Relaxed structures from a DFT study of self-trapped holes (a peroxide at charge +2) in amorphous In-Ga oxide (In:Ga = 1:2)

They can include metastable forms and reference structures, such as a clean host or a free molecule. Learned potentials proposed many of the starting structures, and made any amorphous part.

A periodic cell (Ga48In24O108, charge +2), relaxed in r2SCAN:
180
Lattice="12.9683 0 0 0 12.9683 0 0 0 12.9683" pbc="T T T"
O 11.026 10.169 0.11
O 6.55 12.562 0.062
O 6.937 4.765 0.215
In 8.664 5.965 0.226
In 10.424 3.084 0.503
O 10.316 7.186 0.525
O 3.527 11.228 0.599
Ga 4.467 2.515 0.714
In 3.766 5.877 0.722
Ga 4.812 12.522 0.677
O 12.173 4.937 0.814
Ga 1.306 11.683 0.808
O 9.29 12.006 0.915
Ga 8.045 0.402 0.956
O 5.343 8.921 0.959
Ga 0.893 4.203 1.126
O 1.079 9.872 1.067
Ga 12.651 1.141 1.185
O 12.455 12.256 1.178
Ga 7.256 9.1 1.316
O 1.697 0.391 1.417
O 6.091 2.214 1.635
Ga 7.192 3.707 1.631
Ga 11.726 6.597 1.556
O 7.665 7.214 1.741
Ga 11.061 11.136 1.715
O 9.067 4.134 1.755
O 10.932 1.645 1.886
O 3.054 7.564 1.879
O 0.513 2.667 2.083
O 3.344 2.569 2.175
O 2.071 5.147 2.164
O 4.906 5.27 2.345
O 4.546 0.029 2.485
Ga 4.395 8.611 2.527
O 8.746 9.397 2.513
O 6.524 10.794 2.477
O 0.072 7.311 2.584
Ga 2.827 0.899 2.731
O 8.001 0.546 2.846
Ga 0.461 9.303 2.795
O 11.654 9.704 2.903
O 10.436 6.323 3.032
Ga 1.816 6.832 3.137
Ga 8.939 7.676 3.132
In 8.36 11.349 3.274
O 7.066 4.23 3.414
O 10.428 11.848 3.383
O 1.213 10.998 3.55
Ga 5.151 11.466 3.472
In 3.523 4.177 3.562
Ga 6.186 5.981 3.562
In 10.279 0.959 3.672
In 6.106 1.374 3.656
O 5.542 7.798 3.727
O 3.996 10.076 3.675
In 9.092 4.659 3.81
Ga 0.147 2.637 3.902
O 1.631 8.489 4.055
O 12.404 1.002 4.226
O 11.712 3.856 4.282
O 7.985 6.497 4.328
O 2.383 0.612 4.494
O 10.427 3.127 4.544
O 2.571 5.813 4.622
Ga 11.223 6.644 4.7
O 4.337 2.515 4.751
Ga 2.328 10.046 4.784
O 5.734 12.56 4.806
O 1.559 3.355 4.869
In 10.908 10.093 4.853
In 0.595 12.446 4.924
O 5.151 5.319 5.022
O 10.013 8.057 4.951
O 7.134 2.269 5.229
O 8.886 10.672 5.202
O 12.899 6.398 5.266
O 9.579 0.622 5.606
In 5.302 8.629 5.596
Ga 1.065 4.961 5.724
O 10.13 5.517 5.791
Ga 3.058 1.652 5.904
In 5.705 3.589 5.991
O 12.467 9.169 6.036
Ga 8.749 6.892 6.134
O 3.343 9.164 6.08
Ga 3.706 5.996 6.197
O 1.528 11.121 6.253
O 11.844 11.746 6.264
O 7.427 8.233 6.432
Ga 8.194 1.48 6.476
Ga 7.874 10.019 6.518
O 6.065 10.35 6.521
Ga 0.468 7.683 6.609
Ga 10.89 0.256 6.85
In 10.854 3.715 6.766
In 5.421 12.247 6.914
O 3.797 4.306 7.042
O 1.868 6.305 6.963
O 4.802 7.196 7.047
O 11.819 1.837 7.067
O 4.353 1.044 7.177
O 1.7 1.154 7.224
O 0.043 4.134 7.171
O 7.676 5.741 7.18
O 9.01 2.88 7.327
Ga 0.015 10.519 7.362
O 7.321 0.225 7.496
Ga 2.953 9.687 7.778
Ga 0.417 2.308 8.047
O 6.093 3.168 7.977
O 9.604 7.682 8.018
O 1.238 8.954 8.032
O 3.623 11.408 7.957
O 12.497 6.87 8.106
O 8.744 10.494 8.073
In 6.56 7.228 8.185
Ga 2.329 12.684 8.376
In 7.876 4.188 8.503
O 9.987 12.955 8.454
Ga 4.579 4.488 8.706
In 1.137 5.348 8.736
O 11.778 9.692 8.718
O 10.147 4.797 8.825
Ga 10.786 6.527 8.79
Ga 9.983 9.346 8.799
Ga 8.228 12.163 8.77
O 0.769 11.7 8.863
In 5.09 1.522 9.13
O 3.967 8.966 9.191
O 6.188 11.689 9.182
O 5.929 5.62 9.32
O 1.389 3.339 9.36
Ga 0.02 8.333 9.489
O 12.567 1.413 9.623
O 3.142 5.444 9.581
O 6.722 8.754 9.633
Ga 5.383 10.079 9.616
O 3.253 0.467 9.839
Ga 10.9 0.646 9.928
O 4.534 3.243 10.075
O 1.163 6.99 10.263
O 9.815 2.092 10.444
O 11.462 7.136 10.435
In 3.317 7.353 10.44
O 7.702 3.8 10.523
Ga 10.338 3.918 10.473
O 6.55 1.082 10.577
O 12.208 4.151 10.596
O 9.552 9.252 10.623
Ga 0.076 11.442 10.604
O 8.344 12.122 10.658
O 11.323 12.097 10.887
Ga 0.118 2.519 11.021
O 0.168 9.58 11.009
In 2.841 3.8 11.083
Ga 7.821 8.522 11.127
Ga 6.513 12.227 11.134
Ga 8.003 2.109 11.158
In 6.179 5.236 11.359
O 7.824 6.742 11.399
O 5.265 10.706 11.377
Ga 2.593 0.533 11.57
In 12.792 5.808 11.722
O 1.754 2.14 11.798
O 4.59 6.564 11.893
O 1.372 12.097 11.852
In 11.053 8.445 12.041
O 2.888 8.795 11.962
In 9.56 11.126 11.996
O 9.938 4.573 12.101
O 1.591 4.863 12.45
Ga 1.139 8.884 12.498
O 12.131 2.073 12.578
O 7.838 9.624 12.59
O 4.085 0.956 12.67
O 4.251 4.001 12.699
Ga 4.264 9.799 12.68
O 12.89 7.55 12.85
O 8.486 1.892 12.929

A periodic cell (Ga48In24O108, charge +2), relaxed in HSE06:
180
Lattice="12.9683 0 0 0 12.9683 0 0 0 12.9683" pbc="T T T"
O 6.539 12.563 0.049
O 11.025 10.168 0.096
O 6.908 4.801 0.223
In 8.681 5.952 0.24
In 10.349 3.037 0.486
O 10.335 7.174 0.505
O 3.547 11.227 0.578
Ga 4.808 12.527 0.675
Ga 4.434 2.51 0.752
O 12.182 4.975 0.8
In 3.837 5.863 0.763
Ga 1.272 11.7 0.801
Ga 8.036 0.377 0.949
O 9.3 12.007 0.882
O 5.376 8.936 0.971
Ga 0.886 4.231 1.114
O 1.079 9.891 1.052
Ga 12.622 1.161 1.168
O 12.433 12.278 1.167
Ga 7.293 9.086 1.296
O 1.687 0.38 1.443
Ga 11.738 6.61 1.554
O 6.069 2.244 1.666
Ga 7.126 3.766 1.662
O 9.029 4.14 1.74
O 7.71 7.225 1.723
Ga 11.051 11.143 1.7
O 10.913 1.662 1.895
O 3.116 7.548 1.892
O 0.489 2.683 2.042
O 2.086 5.157 2.143
O 3.329 2.542 2.219
O 4.918 5.215 2.402
O 4.548 0.02 2.484
O 0.103 7.33 2.55
Ga 4.437 8.614 2.54
O 8.748 9.398 2.519
O 6.534 10.8 2.518
O 7.982 0.521 2.834
Ga 2.826 0.867 2.751
Ga 0.473 9.31 2.78
O 11.671 9.733 2.904
O 10.444 6.333 3.03
Ga 1.843 6.844 3.122
Ga 8.936 7.678 3.142
In 8.364 11.338 3.288
O 10.413 11.853 3.364
O 7.087 4.233 3.453
O 1.222 10.998 3.543
Ga 5.154 11.471 3.49
In 3.465 4.153 3.583
Ga 6.17 5.948 3.644
In 10.293 0.95 3.673
In 6.113 1.358 3.655
O 4.011 10.071 3.675
In 9.102 4.672 3.784
O 5.547 7.774 3.755
Ga 0.12 2.655 3.856
O 1.642 8.499 4.035
O 12.411 1.009 4.209
O 11.677 3.846 4.254
O 7.994 6.495 4.335
O 2.375 0.59 4.513
O 10.418 3.144 4.521
O 2.588 5.831 4.618
Ga 11.21 6.638 4.708
O 4.285 2.511 4.793
O 1.508 3.425 4.785
Ga 2.331 10.047 4.78
In 10.918 10.081 4.844
O 5.668 12.59 4.826
O 10.012 8.054 4.948
In 0.582 12.435 4.896
O 5.16 5.29 5.085
O 8.915 10.661 5.201
O 7.08 2.24 5.255
O 12.891 6.423 5.258
O 9.588 0.639 5.598
In 5.301 8.637 5.599
Ga 1.042 4.98 5.704
O 10.131 5.51 5.792
Ga 3.092 1.564 5.934
In 5.649 3.539 6.031
O 12.461 9.175 6.036
Ga 8.755 6.886 6.147
O 3.357 9.19 6.08
Ga 3.706 5.989 6.208
O 1.515 11.125 6.232
O 11.849 11.756 6.247
O 7.433 8.226 6.444
Ga 8.191 1.474 6.468
Ga 7.897 10.002 6.509
O 6.1 10.361 6.45
Ga 0.455 7.688 6.615
Ga 10.898 0.261 6.84
In 10.851 3.708 6.757
O 1.859 6.305 6.948
In 5.445 12.225 6.942
O 4.8 7.21 7.037
O 11.823 1.843 7.063
O 0.033 4.141 7.148
O 3.79 4.324 7.084
O 4.385 1.017 7.212
O 7.705 5.757 7.228
O 1.73 1.17 7.257
O 9.003 2.884 7.307
Ga 0.023 10.526 7.347
O 7.348 0.197 7.484
Ga 2.962 9.679 7.784
O 3.615 11.403 7.947
Ga 0.42 2.329 8.044
O 6.083 3.17 8.004
O 9.646 7.681 8.005
O 1.243 8.958 8.018
O 12.51 6.867 8.111
O 8.763 10.48 8.063
In 6.546 7.217 8.174
Ga 2.335 12.679 8.395
O 10 12.954 8.444
In 7.878 4.171 8.496
Ga 4.57 4.496 8.741
In 1.158 5.364 8.722
O 11.795 9.694 8.709
O 10.151 4.794 8.833
Ga 10.802 6.519 8.794
Ga 10.007 9.337 8.79
Ga 8.25 12.146 8.757
O 0.771 11.709 8.859
In 5.068 1.531 9.159
O 3.969 8.955 9.203
O 6.195 11.647 9.162
O 5.912 5.637 9.331
O 1.364 3.376 9.352
Ga 0.033 8.342 9.485
O 12.553 1.445 9.618
O 3.137 5.454 9.609
O 6.731 8.722 9.633
Ga 5.399 10.047 9.629
O 3.261 0.448 9.858
Ga 10.9 0.658 9.917
O 4.496 3.236 10.086
O 1.173 7.003 10.252
O 9.797 2.095 10.424
O 11.473 7.148 10.43
O 7.669 3.793 10.507
Ga 10.338 3.916 10.476
In 3.32 7.347 10.47
O 6.553 1.057 10.553
O 12.19 4.165 10.623
O 9.572 9.249 10.613
Ga 0.079 11.45 10.595
O 8.344 12.094 10.641
O 11.327 12.108 10.869
Ga 0.094 2.537 11.028
O 0.196 9.598 10.992
Ga 7.989 2.107 11.142
In 2.826 3.808 11.102
Ga 7.85 8.523 11.114
Ga 6.521 12.207 11.12
In 6.226 5.295 11.352
O 7.858 6.75 11.416
O 5.293 10.684 11.375
Ga 2.585 0.541 11.579
In 12.801 5.828 11.715
O 1.732 2.139 11.772
O 4.596 6.547 11.912
O 1.36 12.112 11.854
In 11.059 8.443 12.041
O 2.907 8.792 11.976
In 9.58 11.132 11.976
O 9.888 4.529 12.104
O 1.553 4.844 12.422
Ga 1.15 8.905 12.483
O 12.083 2.065 12.562
O 7.861 9.62 12.575
O 4.064 0.965 12.692
O 4.19 3.989 12.746
Ga 4.286 9.797 12.689
O 12.9 7.576 12.82
O 8.475 1.854 12.903

A periodic cell (Ga48In24O108, charge +1, net moment 1 μB), relaxed in r2SCAN:
180
Lattice="12.9683 0 0 0 12.9683 0 0 0 12.9683" pbc="T T T"
O 11.024 10.171 0.119
O 6.552 12.552 0.061
O 6.918 4.778 0.214
In 8.659 5.963 0.241
In 10.404 3.069 0.515
O 10.32 7.182 0.532
O 3.534 11.217 0.597
Ga 4.457 2.5 0.719
In 3.746 5.858 0.709
Ga 4.816 12.51 0.679
O 12.177 4.936 0.817
Ga 1.296 11.69 0.805
O 9.29 12.004 0.919
Ga 8.041 0.399 0.962
O 5.336 8.916 0.961
Ga 0.886 4.183 1.134
O 1.084 9.877 1.07
Ga 12.651 1.15 1.223
O 12.451 12.261 1.177
Ga 7.255 9.107 1.327
O 1.699 0.383 1.442
O 6.087 2.214 1.633
Ga 7.157 3.727 1.637
Ga 11.722 6.583 1.567
O 9.036 4.149 1.745
O 7.666 7.224 1.748
Ga 11.059 11.143 1.725
O 10.915 1.623 1.881
O 3.045 7.546 1.874
O 0.509 2.67 2.131
O 3.334 2.551 2.177
O 2.082 5.127 2.15
O 4.906 5.272 2.325
O 4.562 0.015 2.485
Ga 4.374 8.606 2.524
O 8.759 9.4 2.515
O 6.535 10.775 2.47
O 0.07 7.306 2.588
O 7.989 0.533 2.846
Ga 2.843 0.875 2.751
Ga 0.467 9.299 2.797
O 11.659 9.706 2.907
O 10.439 6.308 3.035
Ga 1.804 6.806 3.138
Ga 8.943 7.679 3.142
In 8.362 11.351 3.287
O 7.036 4.237 3.422
O 10.43 11.855 3.393
Ga 5.165 11.457 3.467
In 3.555 4.162 3.565
Ga 6.168 5.987 3.563
O 1.194 10.993 3.576
In 10.28 0.971 3.697
In 6.118 1.384 3.673
O 5.524 7.8 3.728
O 3.997 10.079 3.676
In 9.075 4.647 3.808
Ga 0.241 2.639 3.974
O 1.668 8.489 4.022
O 12.431 1.011 4.215
O 7.971 6.498 4.325
O 2.439 0.554 4.514
O 10.116 2.989 4.535
O 12.248 4.067 4.609
O 2.467 5.727 4.616
O 4.418 2.491 4.707
Ga 11.232 6.634 4.703
Ga 2.323 10.047 4.788
O 5.795 12.535 4.794
O 10.01 8.054 4.941
In 10.917 10.087 4.864
O 1.761 3.177 5.018
O 5.085 5.31 4.995
In 0.612 12.459 4.955
O 7.165 2.277 5.245
O 8.882 10.649 5.204
O 12.902 6.502 5.304
O 9.566 0.538 5.636
Ga 0.899 4.88 5.64
In 5.285 8.619 5.605
O 10.125 5.515 5.775
Ga 2.997 1.765 5.871
In 5.721 3.602 5.986
Ga 8.748 6.885 6.128
O 3.331 9.163 6.087
O 12.477 9.185 6.059
Ga 3.627 5.958 6.205
O 1.539 11.117 6.277
O 11.851 11.735 6.275
O 7.416 8.231 6.429
Ga 8.233 1.497 6.489
In 10.947 3.621 6.483
Ga 7.859 10.019 6.523
O 6.048 10.352 6.539
Ga 0.481 7.692 6.65
Ga 10.889 0.227 6.877
In 5.41 12.278 6.886
O 11.859 1.78 7.041
O 3.819 4.274 7.048
O 1.857 6.299 6.968
O 4.785 7.155 7.018
O 4.34 1.083 7.149
O 1.692 1.148 7.247
O 0.065 4.111 7.234
O 7.662 5.734 7.162
O 9.114 2.875 7.318
Ga 0.016 10.523 7.379
O 7.311 0.262 7.515
Ga 2.947 9.707 7.781
O 6.144 3.193 7.972
O 9.61 7.692 8.01
O 3.637 11.42 7.96
Ga 0.412 2.298 8.071
O 12.495 6.875 8.135
O 1.241 8.961 8.06
O 8.739 10.502 8.071
In 6.543 7.221 8.167
Ga 2.339 12.701 8.369
In 7.963 4.18 8.478
O 9.983 12.948 8.479
Ga 4.602 4.492 8.703
In 1.145 5.333 8.723
O 11.776 9.703 8.737
Ga 10.778 6.528 8.802
Ga 9.981 9.351 8.8
Ga 8.213 12.168 8.773
O 10.072 4.851 8.915
O 0.778 11.705 8.874
In 5.116 1.534 9.093
O 3.976 8.964 9.176
O 6.199 11.689 9.182
O 5.902 5.659 9.332
O 1.385 3.325 9.409
Ga 0.013 8.327 9.509
O 12.551 1.425 9.643
O 3.143 5.432 9.573
O 6.729 8.75 9.624
Ga 5.393 10.079 9.603
O 3.272 0.468 9.837
Ga 10.889 0.655 9.95
O 4.548 3.239 10.062
O 1.173 6.987 10.273
O 11.469 7.156 10.447
In 3.325 7.344 10.426
O 9.809 2.101 10.464
O 7.673 3.797 10.505
Ga 10.338 3.932 10.496
O 6.546 1.081 10.575
O 12.203 4.161 10.617
O 9.55 9.256 10.627
Ga 0.076 11.445 10.608
O 8.343 12.121 10.664
O 11.325 12.104 10.903
Ga 0.13 2.533 11.035
O 0.171 9.586 11.02
In 2.851 3.783 11.075
Ga 7.82 8.523 11.127
Ga 6.51 12.229 11.132
Ga 7.99 2.12 11.16
In 6.186 5.237 11.349
O 7.827 6.747 11.412
O 5.268 10.699 11.368
Ga 2.604 0.527 11.561
In 12.815 5.815 11.726
O 1.764 2.127 11.815
O 4.58 6.553 11.889
O 1.377 12.096 11.854
O 2.893 8.794 11.95
In 9.557 11.124 12.002
O 9.914 4.558 12.128
In 11.055 8.446 12.056
O 1.596 4.845 12.454
Ga 1.149 8.886 12.5
O 12.156 2.1 12.609
O 7.834 9.623 12.594
O 4.089 0.941 12.673
O 4.248 3.981 12.696
Ga 4.27 9.793 12.674
O 8.479 1.882 12.927
O 12.9 7.555 12.857

A periodic cell (Ga48In24O108, charge +1, net moment 1 μB), relaxed in HSE06:
180
Lattice="12.9683 0 0 0 12.9683 0 0 0 12.9683" pbc="T T T"
O 6.54 12.559 0.043
O 11.023 10.17 0.101
O 6.904 4.805 0.216
In 8.671 5.96 0.254
In 10.334 3.027 0.508
O 10.339 7.17 0.512
O 3.552 11.217 0.573
Ga 4.434 2.498 0.743
In 3.798 5.844 0.736
Ga 4.81 12.518 0.666
O 12.192 4.967 0.81
Ga 1.254 11.706 0.795
O 9.303 12.01 0.881
Ga 8.034 0.374 0.95
O 5.358 8.923 0.969
Ga 0.881 4.2 1.134
O 1.082 9.893 1.055
Ga 12.63 1.17 1.218
O 12.426 12.28 1.179
Ga 7.282 9.11 1.31
O 1.682 0.374 1.458
Ga 11.733 6.593 1.563
O 6.066 2.25 1.665
Ga 7.097 3.787 1.67
O 9.004 4.153 1.746
O 7.706 7.245 1.73
Ga 11.045 11.137 1.71
O 10.902 1.641 1.896
O 3.093 7.521 1.892
O 0.494 2.682 2.124
O 2.1 5.125 2.139
O 3.319 2.534 2.203
O 4.928 5.231 2.358
O 4.559 0.007 2.474
Ga 4.406 8.601 2.532
O 8.765 9.41 2.519
O 6.543 10.769 2.49
O 0.095 7.316 2.562
O 7.968 0.503 2.83
Ga 2.839 0.854 2.757
Ga 0.479 9.298 2.784
O 11.676 9.725 2.911
O 10.444 6.327 3.033
Ga 1.821 6.803 3.131
Ga 8.938 7.691 3.148
In 8.353 11.341 3.308
O 10.409 11.841 3.374
O 7.056 4.256 3.46
Ga 5.163 11.457 3.46
In 3.536 4.142 3.576
Ga 6.148 5.965 3.637
O 1.208 10.98 3.565
In 10.301 0.935 3.687
In 6.117 1.371 3.673
O 4.009 10.071 3.67
In 9.079 4.687 3.787
O 5.515 7.776 3.76
Ga 0.239 2.63 3.967
O 1.676 8.484 4.012
O 12.433 0.999 4.209
O 7.968 6.518 4.333
O 2.423 0.535 4.515
O 10.096 2.992 4.509
O 12.241 4.042 4.62
O 2.45 5.704 4.616
O 4.394 2.471 4.713
Ga 11.222 6.633 4.71
Ga 2.329 10.037 4.783
O 5.761 12.543 4.789
O 10.009 8.051 4.943
In 10.922 10.074 4.858
In 0.605 12.433 4.923
O 1.754 3.157 5.013
O 5.064 5.262 5.028
O 8.9 10.638 5.207
O 7.129 2.256 5.258
O 12.888 6.501 5.308
O 9.585 0.566 5.621
Ga 0.867 4.862 5.615
In 5.288 8.632 5.614
O 10.11 5.5 5.75
Ga 2.974 1.744 5.869
In 5.665 3.539 6.019
Ga 8.752 6.892 6.139
O 3.349 9.187 6.089
O 12.469 9.183 6.058
Ga 3.615 5.945 6.215
O 1.526 11.111 6.252
O 11.853 11.739 6.258
O 7.419 8.236 6.446
Ga 8.234 1.494 6.478
In 10.964 3.619 6.466
Ga 7.871 10.017 6.525
O 6.068 10.369 6.499
Ga 0.472 7.689 6.65
Ga 10.902 0.235 6.864
In 5.415 12.279 6.885
O 11.866 1.789 7.04
O 1.859 6.319 6.963
O 4.792 7.152 6.993
O 3.809 4.28 7.083
O 4.358 1.087 7.155
O 0.066 4.122 7.228
O 7.692 5.759 7.207
O 1.711 1.173 7.277
O 9.117 2.889 7.28
Ga 0.022 10.523 7.364
O 7.329 0.241 7.495
Ga 2.952 9.712 7.783
O 3.626 11.431 7.937
O 6.144 3.206 7.991
O 9.651 7.697 7.996
O 1.245 8.973 8.049
Ga 0.414 2.321 8.08
O 12.507 6.874 8.142
O 8.755 10.498 8.067
In 6.528 7.213 8.159
Ga 2.341 12.706 8.377
In 7.978 4.169 8.463
O 9.989 12.96 8.463
Ga 4.596 4.499 8.732
In 1.169 5.352 8.707
O 11.79 9.708 8.729
Ga 10.792 6.529 8.812
Ga 10 9.35 8.792
Ga 8.223 12.162 8.76
O 10.065 4.864 8.94
O 0.779 11.719 8.864
In 5.092 1.542 9.104
O 3.981 8.963 9.18
O 6.205 11.664 9.17
O 5.877 5.683 9.346
O 1.357 3.367 9.418
Ga 0.026 8.337 9.503
O 12.535 1.459 9.645
O 3.14 5.443 9.595
O 6.737 8.727 9.622
Ga 5.41 10.058 9.61
O 3.274 0.455 9.848
Ga 10.884 0.672 9.934
O 4.509 3.228 10.061
O 1.185 7 10.265
O 9.793 2.11 10.449
O 11.484 7.172 10.445
In 3.331 7.343 10.445
O 6.547 1.069 10.545
O 7.651 3.8 10.485
Ga 10.331 3.939 10.511
O 9.566 9.256 10.617
Ga 0.077 11.455 10.591
O 8.345 12.107 10.647
O 12.181 4.178 10.656
O 11.328 12.117 10.879
Ga 0.105 2.554 11.05
O 0.197 9.604 11.002
Ga 7.974 2.127 11.145
In 2.836 3.791 11.087
Ga 7.843 8.53 11.117
Ga 6.517 12.22 11.113
In 6.231 5.295 11.343
O 7.854 6.761 11.429
O 5.292 10.682 11.364
Ga 2.593 0.536 11.563
In 12.836 5.834 11.723
O 1.744 2.128 11.793
O 4.583 6.541 11.904
O 1.361 12.112 11.853
O 2.909 8.791 11.96
In 9.578 11.135 11.977
O 9.866 4.52 12.144
In 11.061 8.443 12.054
O 1.571 4.827 12.442
Ga 1.159 8.907 12.483
O 12.119 2.101 12.612
O 7.851 9.627 12.581
O 4.069 0.953 12.686
O 4.204 3.972 12.726
Ga 4.29 9.791 12.676
O 12.911 7.579 12.832
O 8.465 1.851 12.904
